Relaxed surfaces of ZnWN2 (P63/mmc)

Miller indices refer to the conventional cell with roughly a = 2.9 Å, c = 10.9 Å. A slab's termination, or an adsorbate's site, needn't be the most stable one. Unless it was free, the lattice is the bulk crystal's, which may come from another functional.

A (11-20) slab (32 N, 16 W and 16 Zn atoms), relaxed in r2SCAN+rVV10 with the first 32 atoms held:
64
Lattice="4.9744 0 0 0 10.6307 0 0 0 24.7919" pbc="T T F"
Zn 0 0 10.242
N 3.316 1.375 10.242
W 1.658 2.658 10.242
N 3.316 3.94 10.242
Zn 0 5.315 10.242
N 1.658 6.691 10.242
W 3.316 7.973 10.242
N 1.658 9.256 10.242
Zn 2.487 0 11.678
N 0.829 1.375 11.678
W 4.145 2.658 11.678
N 0.829 3.94 11.678
Zn 2.487 5.315 11.678
N 4.145 6.691 11.678
W 0.829 7.973 11.678
N 4.145 9.256 11.678
Zn 0 0 13.114
N 3.316 1.375 13.114
W 1.658 2.658 13.114
N 3.316 3.94 13.114
Zn 0 5.315 13.114
N 1.658 6.691 13.114
W 3.316 7.973 13.114
N 1.658 9.256 13.114
Zn 2.487 0 14.55
N 0.829 1.375 14.55
W 4.145 2.658 14.55
N 0.829 3.94 14.55
Zn 2.487 5.315 14.55
N 4.145 6.691 14.55
W 0.829 7.973 14.55
N 4.145 9.256 14.55
Zn 0 0 7.312
N 3.383 1.291 7.277
N 3.383 4.024 7.277
Zn 0 5.315 7.312
N 1.591 6.607 7.277
N 1.591 9.339 7.277
W 2.067 2.658 7.44
W 2.907 7.973 7.44
Zn 2.487 0 8.655
W 4.275 2.658 8.747
Zn 2.487 5.315 8.655
W 0.7 7.973 8.747
N 0.876 1.378 8.784
N 0.876 3.938 8.784
N 4.098 6.693 8.784
N 4.098 9.253 8.784
N 3.364 1.378 16.008
W 1.788 2.658 16.045
N 3.364 3.938 16.008
N 1.611 6.693 16.008
W 3.187 7.973 16.045
N 1.611 9.253 16.008
Zn 0 0 16.137
Zn 0 5.315 16.137
W 4.555 2.658 17.352
W 0.42 7.973 17.352
Zn 2.487 0 17.48
N 0.896 1.291 17.515
N 0.896 4.024 17.515
Zn 2.487 5.315 17.48
N 4.079 6.607 17.515
N 4.079 9.339 17.515

A (11-20) slab (48 N, 24 W and 24 Zn atoms), relaxed in r2SCAN+rVV10 with the first 32 atoms held:
96
Lattice="4.9744 0 0 0 10.6307 0 0 0 30.5359" pbc="T T F"
Zn 0 0 13.114
N 3.316 1.375 13.114
W 1.658 2.658 13.114
N 3.316 3.94 13.114
Zn 0 5.315 13.114
N 1.658 6.691 13.114
W 3.316 7.973 13.114
N 1.658 9.256 13.114
Zn 2.487 0 14.55
N 0.829 1.375 14.55
W 4.145 2.658 14.55
N 0.829 3.94 14.55
Zn 2.487 5.315 14.55
N 4.145 6.691 14.55
W 0.829 7.973 14.55
N 4.145 9.256 14.55
Zn 0 0 15.986
N 3.316 1.375 15.986
W 1.658 2.658 15.986
N 3.316 3.94 15.986
Zn 0 5.315 15.986
N 1.658 6.691 15.986
W 3.316 7.973 15.986
N 1.658 9.256 15.986
Zn 2.487 0 17.422
N 0.829 1.375 17.422
W 4.145 2.658 17.422
N 0.829 3.94 17.422
Zn 2.487 5.315 17.422
N 4.145 6.691 17.422
W 0.829 7.973 17.422
N 4.145 9.256 17.422
Zn 0 0 7.208
N 3.444 1.293 7.217
N 3.444 4.022 7.217
Zn 0 5.315 7.208
N 1.53 6.608 7.217
N 1.53 9.338 7.217
W 2.122 2.658 7.399
W 2.853 7.973 7.399
Zn 2.487 0 8.542
Zn 2.487 5.315 8.542
N 0.954 1.383 8.748
W 4.351 2.658 8.695
N 0.954 3.932 8.748
N 4.021 6.698 8.748
W 0.623 7.973 8.695
N 4.021 9.248 8.748
Zn 0 0 10.167
N 3.424 1.385 10.178
W 1.734 2.658 10.203
N 3.424 3.93 10.178
Zn 0 5.315 10.167
N 1.551 6.7 10.178
W 3.24 7.973 10.203
N 1.551 9.246 10.178
Zn 2.487 0 11.589
Zn 2.487 5.315 11.589
N 0.875 1.367 11.657
W 4.191 2.658 11.65
N 0.875 3.949 11.657
N 4.099 6.682 11.657
W 0.784 7.973 11.65
N 4.099 9.264 11.657
Zn 0 0 18.947
N 3.363 1.367 18.879
W 1.703 2.658 18.886
N 3.363 3.949 18.879
Zn 0 5.315 18.947
N 1.612 6.682 18.879
W 3.271 7.973 18.886
N 1.612 9.264 18.879
W 4.221 2.658 20.333
W 0.753 7.973 20.333
Zn 2.487 0 20.369
N 0.936 1.385 20.358
N 0.936 3.93 20.358
Zn 2.487 5.315 20.369
N 4.038 6.7 20.358
N 4.038 9.246 20.358
N 3.441 1.383 21.788
W 1.864 2.658 21.841
N 3.441 3.932 21.788
N 1.534 6.698 21.788
W 3.11 7.973 21.841
N 1.534 9.248 21.788
Zn 0 0 21.994
Zn 0 5.315 21.994
W 4.609 2.658 23.137
W 0.366 7.973 23.137
Zn 2.487 0 23.328
N 0.957 1.293 23.319
N 0.957 4.022 23.319
Zn 2.487 5.315 23.328
N 4.017 6.608 23.319
N 4.017 9.338 23.319
